Relaxed surfaces of Hf5Ge3 (P63/mcm)

Miller indices refer to the conventional cell with roughly a = 7.9 Å, c = 5.5 Å. A slab's termination, or an adsorbate's site, needn't be the most stable one. Unless it was free, the lattice is the bulk crystal's, which may come from another functional.

A (0001) slab (12 Ge and 20 Hf atoms), relaxed in RPBE with the first 16 atoms held:
32
Lattice="8.0528 0 0 -4.0264 6.974 0 0 0 24.812" pbc="T T F"
Ge 3.106 0 6.167
Ge -1.553 2.69 6.167
Ge 2.473 4.284 6.167
Hf 6.058 0 6.451
Hf 0.998 1.728 6.451
Hf -3.029 5.246 6.451
Hf 4.026 2.325 7.432
Hf 0 4.649 7.432
Hf 2.029 0 9.053
Ge 4.914 0 9.053
Hf -1.015 1.757 9.053
Ge 1.569 2.718 9.053
Ge -2.457 4.256 9.053
Hf 3.012 5.217 9.053
Hf 4.026 2.325 10.455
Hf 0 4.649 10.455
Ge 3.151 0 11.839
Hf 6.037 0 11.82
Hf 1.008 1.746 11.82
Ge -1.575 2.729 11.839
Ge 2.451 4.245 11.839
Hf -3.018 5.228 11.82
Hf 4.026 2.325 13.289
Hf 0 4.649 13.289
Hf 1.958 0 14.456
Hf -0.979 1.695 14.456
Hf 3.048 5.279 14.456
Ge 4.873 0 14.839
Ge 1.59 2.754 14.839
Ge -2.436 4.22 14.839
Hf 4.026 2.325 16.033
Hf 0 4.649 16.033

A (0001) slab (12 Ge and 20 Hf atoms), relaxed in RPBE with the first 16 atoms held:
32
Lattice="8.0528 0 0 -4.0264 6.974 0 0 0 24.812" pbc="T T F"
Hf 4.026 2.325 6.298
Hf 0 4.649 6.298
Ge 4.871 0 7.482
Ge 1.591 2.755 7.482
Ge -2.436 4.219 7.482
Hf 1.957 0 7.846
Hf -0.979 1.695 7.846
Hf 3.048 5.279 7.846
Hf 4.026 2.325 9.053
Hf 0 4.649 9.053
Ge 3.139 0 10.455
Hf 6.024 0 10.455
Hf 1.015 1.757 10.455
Ge -1.569 2.718 10.455
Ge 2.457 4.256 10.455
Hf -3.012 5.217 10.455
Hf 4.026 2.325 11.881
Hf 0 4.649 11.881
Hf 2.016 0 13.196
Hf -1.008 1.746 13.196
Hf 3.019 5.228 13.196
Ge 4.893 0 13.258
Ge 1.58 2.737 13.258
Ge -2.446 4.237 13.258
Hf 4.026 2.325 14.879
Hf 0 4.649 14.879
Hf 6.076 0 15.839
Hf 0.988 1.712 15.839
Hf -3.038 5.262 15.839
Ge 3.108 0 16.122
Ge -1.554 2.691 16.122
Ge 2.473 4.283 16.122

A (0001) slab with CO added as an adsorbate (1 C, 12 Ge, 20 Hf and 1 O atoms), relaxed in RPBE with the first 16 atoms held:
34
Lattice="8.0528 0 0 -4.0264 6.974 0 0 0 24.812" pbc="T T F"
Ge 3.106 0 6.167
Ge -1.553 2.69 6.167
Ge 2.473 4.284 6.167
Hf 6.058 0 6.451
Hf 0.998 1.728 6.451
Hf -3.029 5.246 6.451
Hf 4.026 2.325 7.432
Hf 0 4.649 7.432
Hf 2.029 0 9.053
Ge 4.914 0 9.053
Hf -1.015 1.757 9.053
Ge 1.569 2.718 9.053
Ge -2.457 4.256 9.053
Hf 3.012 5.217 9.053
Hf 4.026 2.325 10.455
Hf 0 4.649 10.455
Hf -3.027 5.244 11.747
Ge 3.137 0.012 11.84
Hf 6.035 0.02 11.791
Hf 0.991 1.757 11.791
Ge 2.447 4.263 11.84
Ge -1.589 2.752 11.935
Hf 3.966 2.317 13.318
Hf 0.037 4.698 13.318
Ge -2.534 4.39 14.441
Hf 1.876 0.11 14.45
Hf 2.994 5.404 14.45
Hf -1.056 1.829 14.705
Ge 4.741 0.013 15.024
Ge 1.644 2.875 15.024
Hf 4.305 2.571 16.179
Hf -0.353 4.531 16.179
C -1.562 2.706 16.552
O -2.001 3.466 17.562

A (0001) slab with CO added as an adsorbate (1 C, 12 Ge, 20 Hf and 1 O atoms), relaxed in RPBE with the first 16 atoms held:
34
Lattice="8.0528 0 0 -4.0264 6.974 0 0 0 24.812" pbc="T T F"
Ge 3.106 0 6.167
Ge -1.553 2.69 6.167
Ge 2.473 4.284 6.167
Hf 6.058 0 6.451
Hf 0.998 1.728 6.451
Hf -3.029 5.246 6.451
Hf 4.026 2.325 7.432
Hf 0 4.649 7.432
Hf 2.029 0 9.053
Ge 4.914 0 9.053
Hf -1.015 1.757 9.053
Ge 1.569 2.718 9.053
Ge -2.457 4.256 9.053
Hf 3.012 5.217 9.053
Hf 4.026 2.325 10.455
Hf 0 4.649 10.455
Hf -3.039 5.298 11.665
Hf 6.023 0.025 11.797
Hf 0.993 1.717 11.79
Ge -1.569 2.749 11.819
Ge 2.464 4.269 11.823
Ge -0.863 6.964 11.9
Hf 3.89 2.316 13.345
Hf 0.171 4.674 13.418
Ge -2.363 4.175 14.069
Hf -0.91 1.699 14.485
Hf 3.219 5.386 14.491
Hf -2.096 6.893 14.693
Ge 4.951 0.059 14.839
Ge 1.647 2.796 15.141
C 5.03 4.983 16.023
Hf 4.57 2.773 16.095
Hf -0.761 4.254 16.225
O -2.028 5.917 16.605

A (10-12) slab (24 Ge and 40 Hf atoms), relaxed in RPBE:
64
Lattice="8.0528 0 0 0 15.0327 0 0 0 24.831" pbc="T T F"
Ge 6.536 3.985 7.582
Ge 5.543 11.501 7.582
Hf 0.068 6.189 8.05
Hf 3.959 13.705 8.05
Ge 3.171 1.436 8.317
Hf 0.872 2.986 8.304
Ge 0.856 8.953 8.317
Hf 3.154 10.502 8.304
Hf 6.051 1.597 8.725
Hf 6.029 9.114 8.725
Hf 3.998 4.124 8.786
Hf 0.028 11.64 8.786
Ge 5.582 6.458 9.346
Hf 3 7.451 9.332
Ge 6.497 13.975 9.346
Hf 1.027 14.968 9.332
Ge 1.589 5.104 10.087
Ge 2.437 12.62 10.087
Hf 7.066 4.226 10.569
Hf 8.008 7.408 10.645
Hf 5.013 11.743 10.569
Hf 4.072 14.925 10.645
Ge 4.892 2.603 11.105
Ge 7.187 10.119 11.105
Hf 2.046 2.618 11.191
Hf 1.98 10.135 11.191
Hf 4.043 5.293 11.508
Hf 8.036 12.81 11.508
Hf 7.063 1.019 11.768
Hf 5.016 8.535 11.768
Ge 1.596 0.065 12.143
Ge 2.43 7.582 12.143
Ge 6.457 6.208 12.688
Ge 5.623 13.725 12.688
Hf 0.99 5.255 13.063
Hf 3.037 12.771 13.063
Hf 4.01 0.98 13.323
Hf 0.017 8.497 13.323
Hf 6.007 3.655 13.64
Hf 6.073 11.172 13.64
Ge 3.161 3.671 13.726
Ge 0.866 11.187 13.726
Hf 3.981 6.382 14.186
Hf 0.045 13.898 14.186
Hf 0.987 2.047 14.262
Hf 3.04 9.564 14.262
Ge 6.464 1.17 14.744
Ge 5.615 8.687 14.744
Hf 7.026 6.339 15.499
Ge 1.556 7.332 15.485
Hf 5.053 13.855 15.499
Ge 2.47 14.848 15.485
Hf 4.054 2.15 16.045
Hf 8.025 9.666 16.045
Hf 2.002 4.676 16.106
Hf 2.024 12.193 16.106
Hf 7.181 3.288 16.527
Ge 4.882 4.837 16.514
Hf 4.899 10.804 16.527
Ge 7.197 12.354 16.514
Hf 7.985 0.085 16.781
Hf 4.094 7.601 16.781
Ge 1.517 2.289 17.249
Ge 2.509 9.805 17.249

A (10-12) slab with CO added as an adsorbate (1 C, 24 Ge, 40 Hf and 1 O atoms), relaxed in RPBE with the first 32 atoms held:
66
Lattice="8.0528 0 0 0 15.0327 0 0 0 24.831" pbc="T T F"
Ge 6.536 3.985 6.332
Ge 5.543 11.501 6.332
Hf 0.068 6.189 6.8
Hf 3.959 13.705 6.8
Ge 3.171 1.436 7.067
Hf 0.872 2.986 7.054
Ge 0.856 8.953 7.067
Hf 3.154 10.502 7.054
Hf 6.051 1.597 7.475
Hf 3.998 4.124 7.536
Hf 6.029 9.114 7.475
Hf 0.028 11.64 7.536
Ge 5.582 6.458 8.096
Hf 3 7.451 8.082
Ge 6.497 13.975 8.096
Hf 1.027 14.968 8.082
Ge 1.589 5.104 8.837
Ge 2.437 12.62 8.837
Hf 7.066 4.226 9.319
Hf 5.013 11.743 9.319
Hf 8.008 7.408 9.395
Hf 4.072 14.925 9.395
Hf 2.046 2.618 9.941
Ge 4.892 2.603 9.855
Hf 1.98 10.135 9.941
Ge 7.187 10.119 9.855
Hf 4.043 5.293 10.258
Hf 8.036 12.81 10.258
Hf 7.063 1.019 10.518
Hf 5.016 8.535 10.518
Ge 1.596 0.065 10.893
Ge 2.43 7.582 10.893
Ge 6.462 6.192 11.431
Ge 5.618 13.738 11.497
Hf 1.001 5.268 11.796
Hf 3.037 12.766 11.804
Hf 4.009 0.994 12.068
Hf 0.01 8.493 12.069
Hf 6.069 11.171 12.399
Ge 3.163 3.67 12.484
Hf 5.993 3.668 12.471
Ge 0.866 11.177 12.466
Hf 3.992 6.399 12.913
Hf 0.047 13.889 12.948
Hf 0.987 2.064 13.025
Hf 3.037 9.552 13.02
Ge 6.497 1.157 13.399
Ge 5.627 8.676 13.505
Ge 2.481 14.807 14.149
Hf 7.024 6.294 14.241
Ge 1.556 7.297 14.214
Hf 5.111 13.999 14.472
Hf 1.979 4.647 14.85
Hf 8.045 9.634 14.796
Hf 2.085 12.156 14.823
Hf 4.036 2.016 14.936
Ge 4.847 4.828 15.152
Ge 7.228 12.293 15.224
Hf 4.919 10.771 15.294
Hf 7.01 3.021 15.46
Hf 4.091 7.566 15.526
Hf 8.022 0.036 15.589
C 5.92 0.79 15.752
Ge 2.527 9.781 16.009
Ge 1.464 2.313 16.065
O 5.474 1.898 16.541

A (10-12) slab with CO added as an adsorbate (1 C, 24 Ge, 40 Hf and 1 O atoms), relaxed in RPBE with the first 32 atoms held:
66
Lattice="8.0528 0 0 0 15.0327 0 0 0 24.831" pbc="T T F"
Ge 6.536 3.985 6.332
Ge 5.543 11.501 6.332
Hf 0.068 6.189 6.8
Hf 3.959 13.705 6.8
Ge 3.171 1.436 7.067
Hf 0.872 2.986 7.054
Ge 0.856 8.953 7.067
Hf 3.154 10.502 7.054
Hf 6.051 1.597 7.475
Hf 3.998 4.124 7.536
Hf 6.029 9.114 7.475
Hf 0.028 11.64 7.536
Ge 5.582 6.458 8.096
Hf 3 7.451 8.082
Ge 6.497 13.975 8.096
Hf 1.027 14.968 8.082
Ge 1.589 5.104 8.837
Ge 2.437 12.62 8.837
Hf 7.066 4.226 9.319
Hf 5.013 11.743 9.319
Hf 8.008 7.408 9.395
Hf 4.072 14.925 9.395
Hf 2.046 2.618 9.941
Ge 4.892 2.603 9.855
Hf 1.98 10.135 9.941
Ge 7.187 10.119 9.855
Hf 4.043 5.293 10.258
Hf 8.036 12.81 10.258
Hf 7.063 1.019 10.518
Hf 5.016 8.535 10.518
Ge 1.596 0.065 10.893
Ge 2.43 7.582 10.893
Ge 5.621 13.721 11.431
Ge 6.466 6.235 11.5
Hf 0.984 5.246 11.803
Hf 3.028 12.795 11.804
Hf 4.013 0.982 12.07
Hf 0.014 8.515 12.102
Hf 6.023 3.663 12.383
Hf 6.059 11.184 12.418
Ge 3.159 3.662 12.456
Ge 0.87 11.187 12.48
Hf 3.986 6.347 12.935
Hf 0.037 13.899 12.934
Hf 0.991 2.04 13.017
Hf 3.054 9.58 13.036
Ge 5.589 8.645 13.39
Ge 6.46 1.174 13.496
Ge 1.604 7.289 14.107
Hf 5.059 13.877 14.24
Ge 2.475 14.838 14.231
Hf 7.001 6.535 14.599
Hf 4.044 2.171 14.781
Hf 1.942 4.654 14.818
Hf 2.04 12.181 14.845
Hf 7.996 9.651 14.914
Ge 7.184 12.36 15.238
Hf 7.171 3.285 15.276
Ge 4.868 4.833 15.28
Hf 5.04 10.593 15.392
Hf 7.987 0.079 15.529
Hf 4.08 7.59 15.586
C 6.041 8.597 15.868
Ge 1.502 2.285 16.004
Ge 2.537 9.848 16.021
O 7.323 8.035 16.146

A (10-12) slab with CO added as an adsorbate (1 C, 24 Ge, 40 Hf and 1 O atoms), relaxed in RPBE with the first 32 atoms held:
66
Lattice="8.0528 0 0 0 15.0327 0 0 0 24.831" pbc="T T F"
Ge 6.536 3.985 6.332
Ge 5.543 11.501 6.332
Hf 0.068 6.189 6.8
Hf 3.959 13.705 6.8
Ge 3.171 1.436 7.067
Hf 0.872 2.986 7.054
Ge 0.856 8.953 7.067
Hf 3.154 10.502 7.054
Hf 6.051 1.597 7.475
Hf 3.998 4.124 7.536
Hf 6.029 9.114 7.475
Hf 0.028 11.64 7.536
Ge 5.582 6.458 8.096
Hf 3 7.451 8.082
Ge 6.497 13.975 8.096
Hf 1.027 14.968 8.082
Ge 1.589 5.104 8.837
Ge 2.437 12.62 8.837
Hf 7.066 4.226 9.319
Hf 5.013 11.743 9.319
Hf 8.008 7.408 9.395
Hf 4.072 14.925 9.395
Hf 2.046 2.618 9.941
Ge 4.892 2.603 9.855
Hf 1.98 10.135 9.941
Ge 7.187 10.119 9.855
Hf 4.043 5.293 10.258
Hf 8.036 12.81 10.258
Hf 7.063 1.019 10.518
Hf 5.016 8.535 10.518
Ge 1.596 0.065 10.893
Ge 2.43 7.582 10.893
Ge 6.464 6.202 11.42
Ge 5.62 13.737 11.481
Hf 1.007 5.284 11.791
Hf 3.037 12.764 11.813
Hf 3.986 0.974 12.109
Hf 0.008 8.498 12.066
Hf 6.004 3.676 12.416
Hf 6.073 11.164 12.38
Ge 3.152 3.67 12.471
Ge 0.862 11.184 12.468
Hf 4.007 6.381 12.921
Hf 0.947 2.101 13.01
Hf 3.029 9.554 13.016
Hf 0.043 13.914 12.979
Ge 6.457 1.149 13.377
Ge 5.617 8.679 13.485
Hf 7.031 6.338 14.221
Ge 1.568 7.287 14.184
Ge 2.411 14.883 14.27
Hf 5.034 13.854 14.402
Hf 8.041 9.592 14.799
Hf 2.071 12.186 14.835
Hf 4.058 2.195 14.856
Hf 2.02 4.653 14.851
Ge 7.219 12.225 15.144
Ge 4.881 4.87 15.246
Hf 4.893 10.76 15.28
Hf 7.024 3.067 15.442
Hf 4.097 7.598 15.52
Hf 7.823 0.098 15.67
C 5.959 1.344 15.996
Ge 1.495 2.261 15.982
Ge 2.503 9.795 16.005
O 5.691 15.019 16.163

A (11-22) slab (24 Ge and 40 Hf atoms), relaxed in RPBE:
64
Lattice="9.8125 0 0 0 13.9479 0 0 0 23.1881" pbc="T T F"
Ge 6.537 0 7.567
Ge 5.953 4.281 7.81
Ge 5.953 9.666 7.81
Hf 1.749 1.751 7.868
Hf 1.749 12.197 7.868
Hf 7.909 2.349 8.054
Hf 3.155 4.571 8.067
Hf 3.155 9.377 8.067
Hf 7.909 11.599 8.054
Ge 0.369 4.207 8.224
Ge 0.369 9.741 8.224
Hf 5.738 6.974 8.4
Ge 9.544 0 8.608
Hf 0.617 6.974 8.557
Hf 4.826 1.772 8.769
Hf 4.826 12.176 8.769
Ge 3.235 6.974 9.646
Hf 8.097 5.209 9.839
Hf 8.097 8.739 9.839
Ge 2.733 2.747 10.264
Ge 2.733 11.201 10.264
Hf 9.692 2.291 10.365
Hf 4.808 4.698 10.442
Hf 4.808 9.25 10.442
Hf 9.692 11.657 10.365
Hf 2.392 0 10.454
Hf 7.184 0 10.485
Ge 6.893 2.74 10.706
Ge 6.893 11.208 10.706
Hf 1.527 5.212 11.006
Hf 1.527 8.736 11.006
Ge 6.404 6.974 11.178
Ge 9.715 0 12.01
Hf 4.78 1.762 12.182
Hf 4.78 12.186 12.182
Ge 9.227 4.234 12.483
Ge 9.227 9.714 12.483
Hf 1.498 2.276 12.746
Hf 3.915 6.974 12.734
Hf 8.936 6.974 12.703
Hf 1.498 11.672 12.746
Hf 6.427 4.683 12.823
Hf 6.427 9.265 12.823
Ge 3.574 4.227 12.924
Ge 3.574 9.721 12.924
Hf 8.023 1.765 13.349
Hf 8.023 12.183 13.349
Ge 3.072 0 13.542
Hf 1.481 5.202 14.419
Hf 1.481 8.746 14.419
Hf 5.69 0 14.631
Ge 6.576 6.974 14.58
Hf 0.569 0 14.788
Ge 5.938 2.767 14.964
Ge 5.938 11.181 14.964
Hf 3.152 2.403 15.121
Hf 8.21 4.625 15.134
Hf 8.21 9.323 15.134
Hf 3.152 11.545 15.121
Hf 4.558 5.223 15.32
Hf 4.558 8.725 15.32
Ge 0.354 2.693 15.378
Ge 0.354 11.255 15.378
Ge 9.582 6.974 15.621

A (11-22) slab with CO added as an adsorbate (1 C, 24 Ge, 40 Hf and 1 O atoms), relaxed in RPBE with the first 32 atoms held:
66
Lattice="9.8125 0 0 0 13.9479 0 0 0 23.1881" pbc="T T F"
Ge 6.537 0 6.317
Hf 1.749 1.751 6.618
Ge 5.953 4.281 6.56
Ge 5.953 9.666 6.56
Hf 1.749 12.197 6.618
Hf 7.909 2.349 6.804
Hf 3.155 4.571 6.817
Hf 3.155 9.377 6.817
Hf 7.909 11.599 6.804
Ge 0.369 4.207 6.974
Ge 0.369 9.741 6.974
Hf 5.738 6.974 7.15
Hf 0.617 6.974 7.307
Ge 9.544 0 7.358
Hf 4.826 1.772 7.519
Hf 4.826 12.176 7.519
Ge 3.235 6.974 8.396
Hf 8.097 5.209 8.589
Hf 8.097 8.739 8.589
Ge 2.733 2.747 9.014
Ge 2.733 11.201 9.014
Hf 9.692 2.291 9.115
Hf 9.692 11.657 9.115
Hf 2.392 0 9.204
Hf 7.184 0 9.235
Hf 4.808 4.698 9.192
Hf 4.808 9.25 9.192
Ge 6.893 2.74 9.456
Ge 6.893 11.208 9.456
Hf 1.527 5.212 9.756
Hf 1.527 8.736 9.756
Ge 6.404 6.974 9.928
Ge 9.72 0 10.766
Hf 4.781 1.768 10.939
Hf 4.781 12.18 10.939
Ge 9.23 4.233 11.231
Ge 9.23 9.715 11.231
Hf 8.936 6.974 11.392
Hf 1.492 2.27 11.495
Hf 3.964 6.974 11.509
Hf 1.492 11.678 11.495
Hf 6.424 4.687 11.565
Hf 6.424 9.261 11.565
Ge 3.582 4.222 11.706
Ge 3.582 9.726 11.706
Hf 8.024 1.754 12.107
Hf 8.024 12.194 12.107
Ge 3.08 0 12.251
Hf 1.447 5.277 13.133
Hf 1.447 8.67 13.133
Ge 6.733 6.974 13.334
Hf 5.678 0 13.403
Hf 0.597 0 13.553
Ge 5.938 2.776 13.73
C 2.979 6.974 13.726
Ge 5.938 11.172 13.73
Hf 3.187 2.34 13.853
Hf 8.222 4.519 13.878
Hf 8.222 9.429 13.878
Hf 3.187 11.608 13.853
Hf 4.54 5.348 14.124
Hf 4.54 8.6 14.124
Ge 0.439 2.709 14.151
Ge 0.439 11.239 14.151
Ge 9.384 6.974 14.346
O 3.687 6.974 15.136
